Relaxed structures: P42/mnm MgF2(110) on Pnma BaCeO3(010)

2 cells of MgF2(110) on 1 of BaCeO3(010), with [001] along [100]; the film is strained by +2.6% and −3.9% in the plane and −0.4% along its normal. The learned potential PET-MAD placed the film on the substrate, for up to three pairs of terminations. DFT then relaxed up to 6 Å on each side of the interface, with the rest of the substrate held and the rest of the film rigid, and the same atoms of each slab alone.

The interface (10 Ba, 10 Ce, 48 F, 24 Mg and 30 O atoms), relaxed in r2SCAN+rVV10:
122
Lattice="6.2092 0 0 0 6.2326 0 0 0 53.76" pbc="T T F"
Ba 5.971 3.268 6.897
O 3.321 3.578 6.856
O 0.221 5.765 6.856
Ba 2.868 6.078 6.899
O 4.304 1.198 8.609
O 1.199 1.917 8.61
Ce 6.197 0.03 8.953
Ce 3.092 3.086 8.953
O 5.048 4.304 9.215
O 1.945 5.045 9.217
O 6.076 0.482 11.175
O 2.976 2.635 11.176
Ba 0.153 3.139 11.207
Ba 3.259 6.213 11.209
O 4.842 4.493 13.012
O 1.737 4.856 13.012
Ce 0 0 13.386
Ce 3.105 3.116 13.386
O 4.472 1.377 13.759
O 1.368 1.74 13.759
Ba 2.965 0.041 15.577
Ba 6.07 3.075 15.577
O 3.206 3.612 15.577
O 0.101 5.737 15.577
O 4.472 1.377 17.395
O 1.368 1.74 17.395
Ce 0 0 17.768
Ce 3.105 3.116 17.768
O 4.842 4.493 18.141
O 1.737 4.856 18.141
O 6.108 0.496 19.959
O 3.003 2.62 19.959
Ba 0.14 3.158 19.959
Ba 3.244 6.191 19.959
O 4.842 4.493 21.777
O 1.737 4.856 21.777
Ce 0.008 0 22.15
Ce 3.113 3.117 22.15
O 4.491 1.389 22.451
O 1.387 1.727 22.452
Ba 2.997 0.032 24.294
Ba 6.104 3.086 24.294
O 3.186 3.65 24.395
O 0.083 5.699 24.395
O 4.558 1.506 25.783
O 1.451 1.609 25.784
Ce 0.011 0.083 26.495
Ce 3.119 3.039 26.498
O 1.845 4.669 27.083
O 4.946 4.678 27.082
F 2.035 1.546 28.299
F 5.138 1.571 28.299
F 3.486 3.412 29.214
Mg 5.058 4.623 29.175
Mg 1.953 4.727 29.176
F 0.381 5.938 29.214
F 0.438 3.497 29.408
F 3.543 5.853 29.41
Mg 3.572 1.501 29.552
Mg 0.468 1.617 29.551
F 2.005 1.538 30.77
F 5.11 1.581 30.77
F 1.978 4.696 31.279
F 5.082 4.652 31.279
F 0.432 0.335 32.65
Mg 0.429 4.671 32.586
Mg 3.534 4.677 32.586
F 3.548 0.338 32.655
Mg 1.99 1.552 32.698
Mg 5.095 1.564 32.698
F 0.443 2.777 32.66
F 3.537 2.781 32.655
F 1.986 4.676 33.923
F 5.091 4.676 33.923
F 1.986 1.554 34.611
F 5.091 1.554 34.611
Mg 0.434 1.557 35.882
Mg 3.538 1.557 35.882
F 0.434 3.453 35.878
F 3.538 3.453 35.878
Mg 1.986 4.673 35.882
Mg 5.091 4.673 35.882
F 0.433 5.894 35.886
F 3.538 5.894 35.886
F 1.986 1.56 37.153
F 5.091 1.56 37.153
F 1.986 4.67 37.84
F 5.091 4.67 37.84
F 0.434 0.336 39.107
F 3.538 0.336 39.107
Mg 1.986 1.557 39.111
Mg 5.091 1.557 39.111
F 0.433 2.778 39.115
F 3.538 2.778 39.115
Mg 0.434 4.673 39.111
Mg 3.538 4.673 39.111
F 1.986 4.676 40.382
F 5.091 4.676 40.382
F 1.986 1.554 41.07
F 5.091 1.554 41.07
Mg 0.434 1.558 42.302
Mg 3.538 1.558 42.302
F 0.433 3.45 42.347
F 3.537 3.45 42.347
Mg 1.985 4.673 42.397
Mg 5.089 4.673 42.397
F 0.433 5.899 42.361
F 3.537 5.899 42.361
F 1.986 1.565 43.592
F 5.091 1.565 43.592
F 1.986 4.664 44.365
F 5.09 4.664 44.365
Mg 1.988 1.557 45.491
Mg 5.092 1.557 45.491
F 0.435 0.377 45.698
F 3.54 0.377 45.698
F 0.435 2.733 45.724
F 3.54 2.733 45.724
Mg 0.436 4.672 45.783
Mg 3.541 4.672 45.783
F 1.989 4.682 46.91
F 5.093 4.682 46.91

The strained slab of P42/mnm MgF2(110) alone (48 F and 24 Mg atoms), relaxed in r2SCAN+rVV10:
72
Lattice="6.2092 0 0 0 6.2326 0 0 0 32" pbc="T T F"
F 1.987 1.413 6.589
F 5.092 1.395 6.591
F 0.431 3.508 7.621
F 3.544 3.508 7.622
Mg 0.435 1.553 7.695
Mg 3.54 1.553 7.695
Mg 1.988 4.663 7.991
Mg 5.092 4.674 7.989
F 0.44 5.859 7.96
F 3.535 5.859 7.96
F 1.987 1.678 9.119
F 5.092 1.67 9.119
F 1.988 4.59 9.896
F 5.092 4.595 9.895
F 0.436 0.321 11.08
F 3.539 0.321 11.08
Mg 1.988 1.559 11.087
Mg 5.092 1.557 11.087
F 0.435 2.766 11.183
F 3.541 2.766 11.183
Mg 0.435 4.658 11.181
Mg 3.54 4.658 11.181
F 1.988 4.676 12.417
F 5.092 4.676 12.417
F 1.988 1.553 13.105
F 5.092 1.553 13.105
Mg 0.435 1.557 14.376
Mg 3.54 1.557 14.376
F 0.435 3.452 14.372
F 3.54 3.452 14.372
Mg 1.988 4.673 14.376
Mg 5.092 4.673 14.376
F 0.435 5.894 14.38
F 3.54 5.894 14.38
F 1.988 1.56 15.647
F 5.092 1.56 15.647
F 1.988 4.669 16.335
F 5.092 4.669 16.335
F 0.435 0.336 17.602
F 3.54 0.336 17.602
Mg 1.988 1.557 17.606
Mg 5.092 1.557 17.606
F 0.435 2.778 17.61
F 3.54 2.778 17.61
Mg 0.435 4.673 17.606
Mg 3.54 4.673 17.606
F 1.988 4.676 18.877
F 5.092 4.676 18.877
F 1.988 1.553 19.565
F 5.092 1.553 19.565
Mg 0.435 1.558 20.796
Mg 3.54 1.558 20.796
F 0.434 3.45 20.841
F 3.539 3.45 20.841
Mg 1.986 4.673 20.891
Mg 5.091 4.673 20.891
F 0.434 5.898 20.855
F 3.539 5.898 20.855
F 1.988 1.564 22.086
F 5.092 1.564 22.086
F 1.987 4.664 22.86
F 5.092 4.664 22.86
Mg 1.989 1.556 23.985
Mg 5.094 1.556 23.985
F 0.436 0.377 24.193
F 3.541 0.377 24.193
F 0.437 2.733 24.219
F 3.541 2.733 24.219
Mg 0.438 4.672 24.277
Mg 3.543 4.672 24.277
F 1.99 4.682 25.405
F 5.095 4.682 25.405
